Relaxed surfaces of In2Ga2TlAsO10 (R-3)

Miller indices refer to the conventional cell with roughly a = 5.3 Å, c = 46.9 Å. A slab's termination, or an adsorbate's site, needn't be the most stable one. Unless it was free, the lattice is the bulk crystal's, which may come from another functional.

A (0001) slab (2 As, 4 Ga, 4 In, 20 O and 2 Tl atoms), relaxed in r2SCAN+rVV10:
32
Lattice="5.276 0 0 -2.638 4.5691 0 0 0 30.5351" pbc="T T F"
O 0 0 7.094
As 0 0 8.689
O 1.565 0.236 9.45
O 4.289 1.238 9.45
O 2.06 3.096 9.45
Tl 0 3.046 10.139
In 2.638 1.523 10.974
O 0.737 1.624 11.882
O -1.6 3.119 11.882
O 0.863 4.396 11.882
Ga 0 0 12.718
Ga 0 3.046 13.197
O -0.683 1.419 14.049
O 1.751 3.268 14.049
O -1.068 4.451 14.049
In 2.638 1.523 14.835
In 0 0 15.7
O 3.321 0.104 16.486
O 1.068 1.641 16.486
O 3.525 2.824 16.486
Ga 0 3.046 17.338
Ga 2.638 1.523 17.817
O -0.863 1.697 18.653
O 1.6 2.973 18.653
O -0.737 4.469 18.653
In 0 0 19.562
Tl 0 3.046 20.396
O 3.625 0.285 21.086
O 1.073 1.287 21.086
O 3.216 2.997 21.086
As 2.638 1.523 21.846
O 2.638 1.523 23.441

A (0001) slab (4 As, 8 Ga, 8 In, 40 O and 4 Tl atoms), relaxed in r2SCAN+rVV10 with the first 34 atoms held:
64
Lattice="5.276 0 0 -2.638 4.5691 0 0 0 46.1562" pbc="T T F"
In 2.638 1.523 14.854
In 0 0 15.681
O 3.331 0.104 16.495
O 1.062 1.633 16.495
O 3.521 2.833 16.495
Ga 0 3.046 17.367
Ga 2.638 1.523 17.82
O -0.871 1.725 18.666
O 1.58 2.952 18.666
O -0.709 4.461 18.666
In 0 0 19.47
Tl 0 3.046 20.497
O 3.683 0.344 21.028
O 1.094 1.207 21.028
O 3.136 3.018 21.028
As 2.638 1.523 21.712
O 0 3.046 22.821
O 2.638 1.523 23.335
As 0 3.046 24.444
O -0.498 1.551 25.128
O 1.544 3.362 25.128
O -1.045 4.225 25.128
Tl 2.638 1.523 25.659
In 0 0 26.686
O 3.347 0.108 27.49
O 1.058 1.617 27.49
O 3.509 2.844 27.49
Ga 0 3.046 28.336
Ga 2.638 1.523 28.789
O -0.883 1.736 29.661
O 1.576 2.936 29.661
O -0.693 4.466 29.661
In 0 0 30.475
In 0 3.046 31.303
O 0 0 7.095
As 0 0 8.69
O 1.566 0.238 9.449
O 4.287 1.237 9.449
O 2.061 3.094 9.449
Tl 0 3.046 10.136
In 2.638 1.523 10.978
O 0.734 1.624 11.88
O -1.599 3.121 11.88
O 0.865 4.393 11.88
Ga 0 0 12.711
Ga 0 3.046 13.195
O -0.688 1.42 14.046
O 1.752 3.263 14.046
O -1.064 4.455 14.046
O 3.702 0.114 32.11
O 0.886 1.306 32.11
O 3.326 3.149 32.11
Ga 2.638 1.523 32.961
Ga 0 0 33.445
O 1.773 0.176 34.276
O 4.237 1.448 34.276
O 1.904 2.945 34.276
In 0 3.046 35.179
Tl 2.638 1.523 36.021
O 0.577 1.475 36.707
O -1.649 3.332 36.707
O 1.072 4.332 36.707
As 0 0 37.466
O 0 0 39.061
